Relaxed structures from a DFT study of the (332)[1-10] symmetric tilt grain boundary in θ-CuAl2

They can include metastable forms and reference structures, such as a clean host or a free molecule. Learned potentials proposed many of the starting structures, and made any amorphous part.

One form of the boundary (80 Al and 40 Cu atoms), relaxed in r2SCAN:
120
Lattice="8.4873 0 0 0 8.3572 0 0 0 24.5961" pbc="T T T"
Al 4.244 4.884 0.548
Al 2.894 2.104 0.6
Al 5.593 2.104 0.6
Cu 2.126 6.297 0.612
Cu 6.361 6.297 0.612
Al 4.244 7.724 0.655
Al 1.362 0.036 1.846
Al 7.125 0.036 1.846
Al 0 2.809 1.75
Cu 2.144 4.212 1.797
Cu 6.344 4.212 1.797
Al 0 5.611 1.825
Al 4.244 0.733 3.008
Cu 2.148 2.151 3.055
Cu 6.34 2.151 3.055
Al 4.244 3.612 3.143
Al 2.898 6.318 3.065
Al 5.59 6.318 3.065
Al 0 6.945 4.14
Al 0 1.504 4.195
Al 1.361 4.258 4.184
Al 7.126 4.258 4.184
Cu 2.121 0.047 4.274
Cu 6.366 0.047 4.274
Al 2.839 2.208 5.538
Al 5.648 2.208 5.538
Al 4.244 4.932 5.538
Cu 2.076 6.273 5.538
Cu 6.412 6.273 5.538
Al 4.244 7.73 5.538
Cu 2.121 0.047 6.802
Cu 6.366 0.047 6.802
Al 0 1.504 6.881
Al 1.361 4.258 6.891
Al 7.126 4.258 6.891
Al 0 6.945 6.936
Al 4.244 3.612 7.932
Cu 2.148 2.151 8.021
Cu 6.34 2.151 8.021
Al 2.898 6.318 8.01
Al 5.59 6.318 8.01
Al 4.244 0.733 8.067
Al 1.362 0.036 9.23
Al 7.125 0.036 9.23
Al 0 2.809 9.325
Cu 2.144 4.212 9.279
Cu 6.344 4.212 9.279
Al 0 5.611 9.251
Al 4.244 7.724 10.42
Al 2.894 2.104 10.475
Al 5.593 2.104 10.475
Al 4.244 4.884 10.528
Cu 2.126 6.297 10.464
Cu 6.361 6.297 10.464
Al 0 1.427 11.629
Cu 2.109 0 11.687
Cu 6.379 0 11.687
Al 1.355 4.179 11.687
Al 7.132 4.179 11.687
Al 0 6.931 11.744
Al 4.244 3.474 12.846
Cu 2.126 2.06 12.91
Cu 6.361 2.06 12.91
Al 2.894 6.253 12.898
Al 5.593 6.253 12.898
Al 4.244 0.633 12.953
Al 0 5.549 14.048
Al 0 2.747 14.123
Cu 2.144 4.146 14.095
Cu 6.344 4.146 14.095
Al 1.362 8.321 14.144
Al 7.125 8.321 14.144
Al 4.244 7.624 15.306
Al 2.898 2.04 15.363
Al 5.59 2.04 15.363
Al 4.244 4.745 15.441
Cu 2.148 6.206 15.353
Cu 6.34 6.206 15.353
Al 0 1.413 16.438
Al 1.361 4.1 16.482
Al 7.126 4.1 16.482
Al 0 6.853 16.493
Cu 2.121 8.31 16.572
Cu 6.366 8.31 16.572
Al 4.244 0.627 17.836
Cu 2.076 2.084 17.836
Cu 6.412 2.084 17.836
Al 4.244 3.425 17.836
Al 2.839 6.149 17.836
Al 5.648 6.149 17.836
Cu 2.121 8.31 19.1
Cu 6.366 8.31 19.1
Al 0 1.413 19.234
Al 1.361 4.1 19.189
Al 7.126 4.1 19.189
Al 0 6.853 19.179
Al 4.244 4.745 20.23
Al 2.898 2.04 20.308
Al 5.59 2.04 20.308
Cu 2.148 6.206 20.319
Cu 6.34 6.206 20.319
Al 4.244 7.624 20.365
Al 0 2.747 21.549
Al 1.362 8.321 21.528
Al 7.125 8.321 21.528
Cu 2.144 4.146 21.577
Cu 6.344 4.146 21.577
Al 0 5.549 21.623
Al 4.244 0.633 22.718
Cu 2.126 2.06 22.762
Cu 6.361 2.06 22.762
Al 4.244 3.474 22.826
Al 2.894 6.253 22.773
Al 5.593 6.253 22.773
Al 0 6.931 23.927
Cu 2.109 0 23.985
Cu 6.379 0 23.985
Al 0 1.427 24.042
Al 1.355 4.179 23.985
Al 7.132 4.179 23.985

The cleaved cell (80 Al and 40 Cu atoms), relaxed in r2SCAN:
120
Lattice="8.4873 0 0 0 8.3572 0 0 0 37.5961" pbc="T T F"
Cu 2.247 6.262 7.226
Cu 6.24 6.262 7.226
Al 4.244 7.771 7.224
Al 2.942 2.207 7.321
Al 5.546 2.207 7.321
Al 4.244 4.824 7.359
Cu 2.081 0.065 8.276
Cu 6.407 0.065 8.276
Al 1.366 4.246 8.314
Al 7.122 4.246 8.314
Al 0 6.931 8.251
Al 0 1.467 8.44
Al 2.871 6.344 9.622
Al 5.617 6.344 9.622
Al 4.244 0.695 9.663
Cu 2.095 2.113 9.651
Cu 6.392 2.113 9.651
Al 4.244 3.503 9.669
Al 0 5.679 10.714
Al 1.337 0.02 10.797
Al 7.151 0.02 10.797
Cu 2.1 4.222 10.796
Cu 6.387 4.222 10.796
Al 0 2.819 10.924
Cu 2.121 6.288 12.029
Cu 6.367 6.288 12.029
Al 4.244 7.716 11.977
Al 2.876 2.112 12.058
Al 5.612 2.112 12.058
Al 4.244 4.869 12.082
Al 0 1.415 13.206
Al 1.348 4.182 13.242
Al 7.14 4.182 13.242
Cu 2.119 8.353 13.248
Cu 6.369 8.353 13.248
Al 0 6.933 13.284
Al 4.244 3.472 14.394
Al 4.244 0.633 14.521
Cu 2.125 2.061 14.474
Cu 6.363 2.061 14.474
Al 2.894 6.252 14.456
Al 5.593 6.252 14.456
Al 0 5.556 15.619
Al 0 2.745 15.694
Cu 2.147 4.151 15.653
Cu 6.341 4.151 15.653
Al 1.359 8.319 15.703
Al 7.129 8.319 15.703
Al 2.893 2.044 16.922
Al 5.595 2.044 16.922
Cu 2.153 6.21 16.914
Cu 6.335 6.21 16.914
Al 4.244 7.632 16.885
Al 4.244 4.743 17.012
Al 0 1.422 17.999
Al 1.361 4.105 18.043
Al 7.127 4.105 18.043
Al 0 6.851 18.053
Cu 2.12 8.316 18.136
Cu 6.368 8.316 18.136
Al 4.244 0.635 19.411
Cu 2.079 2.094 19.395
Cu 6.409 2.094 19.395
Al 4.244 3.448 19.413
Al 2.832 6.155 19.406
Al 5.656 6.155 19.406
Al 0 6.861 20.729
Cu 2.115 8.325 20.672
Cu 6.373 8.325 20.672
Al 0 1.426 20.789
Al 1.365 4.107 20.755
Al 7.123 4.107 20.755
Al 4.244 4.763 21.788
Al 2.898 2.05 21.873
Al 5.59 2.05 21.873
Cu 2.14 6.221 21.886
Cu 6.347 6.221 21.886
Al 4.244 7.639 21.909
Al 0 2.754 23.113
Cu 2.145 4.156 23.136
Cu 6.343 4.156 23.136
Al 1.363 8.335 23.099
Al 7.125 8.335 23.099
Al 0 5.555 23.191
Al 4.244 0.647 24.285
Cu 2.125 2.078 24.341
Cu 6.363 2.078 24.341
Al 2.904 6.266 24.336
Al 5.584 6.266 24.336
Al 4.244 3.491 24.384
Cu 2.116 0.005 25.54
Cu 6.372 0.005 25.54
Al 1.374 4.198 25.536
Al 7.114 4.198 25.536
Al 0 6.939 25.497
Al 0 1.442 25.621
Al 4.244 4.906 26.67
Al 2.907 2.101 26.787
Al 5.581 2.101 26.787
Cu 2.145 6.31 26.794
Cu 6.343 6.31 26.794
Al 4.244 7.767 26.857
Al 0 2.784 27.923
Cu 2.152 4.198 27.935
Cu 6.335 4.198 27.935
Al 0 5.589 27.921
Al 1.377 0.072 27.962
Al 7.111 0.072 27.962
Al 4.244 3.573 29.166
Al 4.244 0.657 29.321
Cu 2.166 2.15 29.304
Cu 6.322 2.15 29.304
Al 2.876 6.334 29.275
Al 5.611 6.334 29.275
Al 0 6.91 30.232
Al 1.303 4.289 30.263
Al 7.185 4.289 30.263
Al 0 1.514 30.372
Cu 1.994 8.353 30.36
Cu 6.493 8.353 30.36

The cleaved cell (80 Al and 40 Cu atoms), relaxed in r2SCAN:
120
Lattice="8.4873 0 0 0 8.3572 0 0 0 37.5961" pbc="T T F"
Al 2.078 4.138 6.509
Al 8.366 5.287 7.016
Al 2.783 2.076 7.886
Al 4.282 4.873 7.941
Cu 2.154 6.217 7.904
Cu 6.327 6.28 7.899
Al 4.241 7.719 7.995
Al 5.396 2.131 8.111
Cu 2.089 0.011 9.047
Cu 6.353 0.057 9.082
Al 6.965 4.19 9.086
Al 8.458 7.023 9.067
Al 8.466 1.395 9.243
Al 1.268 4.195 9.168
Cu 2.097 2.107 10.346
Al 4.202 3.556 10.323
Al 2.887 6.308 10.343
Al 5.616 6.317 10.335
Al 4.212 0.691 10.438
Cu 6.348 2.109 10.404
Al 1.361 0.004 11.54
Al 8.464 5.656 11.463
Al 7.14 0.017 11.561
Cu 2.083 4.206 11.553
Cu 6.344 4.205 11.569
Al 8.465 2.803 11.662
Al 4.231 7.697 12.742
Al 2.852 2.094 12.777
Al 5.574 2.104 12.809
Al 4.221 4.862 12.829
Cu 2.11 6.285 12.766
Cu 6.355 6.28 12.767
Al 8.47 1.424 13.964
Al 1.337 4.172 13.982
Al 7.122 4.183 13.999
Al 8.477 6.913 14.038
Cu 6.364 8.346 14.001
Cu 2.094 8.351 13.998
Cu 2.111 2.062 15.218
Cu 6.342 2.062 15.222
Al 4.231 3.479 15.157
Al 2.886 6.247 15.198
Al 5.584 6.25 15.209
Al 4.226 0.634 15.273
Al 8.47 2.744 16.445
Cu 2.125 4.148 16.403
Cu 6.332 4.152 16.411
Al 8.471 5.549 16.371
Al 1.348 8.321 16.45
Al 7.11 8.32 16.451
Al 4.233 7.634 17.635
Al 2.883 2.045 17.673
Al 5.58 2.046 17.678
Cu 2.142 6.209 17.658
Cu 6.325 6.211 17.679
Al 4.233 4.741 17.756
Al 8.475 1.421 18.757
Al 1.354 4.104 18.803
Al 7.124 4.106 18.803
Al 8.479 6.868 18.803
Cu 2.109 8.316 18.879
Cu 6.356 8.32 18.887
Al 4.231 0.63 20.159
Cu 2.069 2.086 20.156
Cu 6.393 2.091 20.155
Al 4.229 3.433 20.152
Al 2.825 6.155 20.158
Al 5.63 6.156 20.162
Cu 2.109 8.316 21.421
Cu 6.354 8.317 21.424
Al 8.474 1.407 21.542
Al 1.349 4.103 21.516
Al 7.114 4.101 21.517
Al 8.476 6.878 21.507
Al 4.232 4.746 22.537
Al 2.886 2.045 22.634
Al 5.582 2.045 22.637
Cu 2.137 6.211 22.647
Cu 6.327 6.21 22.644
Al 4.231 7.635 22.66
Al 8.476 2.736 23.858
Cu 2.124 4.152 23.906
Cu 6.34 4.151 23.908
Al 8.476 5.554 23.94
Al 1.345 8.324 23.855
Al 7.12 8.324 23.857
Al 4.232 0.629 25.034
Cu 2.112 2.066 25.092
Cu 6.354 2.068 25.099
Al 4.232 3.463 25.138
Al 2.879 6.252 25.107
Al 5.589 6.252 25.109
Cu 2.1 0 26.297
Al 1.359 4.184 26.337
Al 7.109 4.184 26.337
Al 8.476 6.924 26.252
Cu 6.365 8.356 26.296
Al 8.478 1.47 26.393
Al 4.234 4.883 27.423
Al 2.885 2.126 27.534
Al 5.582 2.123 27.539
Cu 2.124 6.299 27.548
Cu 6.342 6.297 27.55
Al 4.234 7.767 27.629
Al 1.382 0.087 28.701
Al 7.086 0.083 28.701
Al 8.479 2.846 28.742
Al 8.477 5.546 28.738
Cu 2.141 4.212 28.776
Cu 6.33 4.209 28.778
Cu 2.163 2.152 30.007
Cu 6.31 2.15 30.009
Al 4.235 3.651 29.951
Al 2.806 6.285 30.025
Al 5.668 6.279 30.028
Al 4.237 0.716 30.076
Al 8.484 7.021 30.879
Al 8.481 1.344 30.969
Cu 2.058 8.337 31.085
Cu 6.416 8.333 31.087
